Relaxed crystal structures

HoNi4Au (F-43m), relaxed in r2SCAN:
{"group": "F-43m", "cell": {"a": 6.893}, "sites": [["Ho", "4a", 0, 0, 0], ["Ni", "16e", 0.6241, 0.6241, 0.6241], ["Au", "4c", 0.25, 0.25, 0.25]]}

HoNi4In (F-43m), relaxed in r2SCAN:
{"group": "F-43m", "cell": {"a": 6.959}, "sites": [["Ho", "4a", 0, 0, 0], ["Ni", "16e", 0.624, 0.624, 0.624], ["In", "4c", 0.25, 0.25, 0.25]]}

HoNi4Zn (F-43m), relaxed in r2SCAN:
{"group": "F-43m", "cell": {"a": 6.816}, "sites": [["Ho", "4a", 0, 0, 0], ["Ni", "16e", 0.6236, 0.6236, 0.6236], ["Zn", "4c", 0.25, 0.25, 0.25]]}

HoNi4Tl (F-43m), relaxed in r2SCAN:
{"group": "F-43m", "cell": {"a": 6.995}, "sites": [["Ho", "4a", 0, 0, 0], ["Ni", "16e", 0.6243, 0.6243, 0.6243], ["Tl", "4c", 0.25, 0.25, 0.25]]}

HoNi4In (P63mc), relaxed in r2SCAN:
{"group": "P6_3mc", "cell": {"a": 4.931, "c": 8.025}, "sites": [["Ho", "2b", "1/3", "2/3", 0.063], ["In", "2b", "1/3", "2/3", 0.4373], ["Ni", "2a", 0, 0, -0.0117], ["Ni", "6c", 0.8336, 0.1664, 0.2444]]}

HoNi4In (Cmmm), relaxed in r2SCAN:
{"group": "Cmmm", "cell": {"a": 4.936, "b": 8.876, "c": 4.065}, "sites": [["Ho", "2a", 0, 0, 0], ["Ni", "4i", 0, 0.3104, 0], ["Ni", "4f", 0.25, 0.25, 0.5], ["In", "2c", 0.5, 0, 0.5]]}
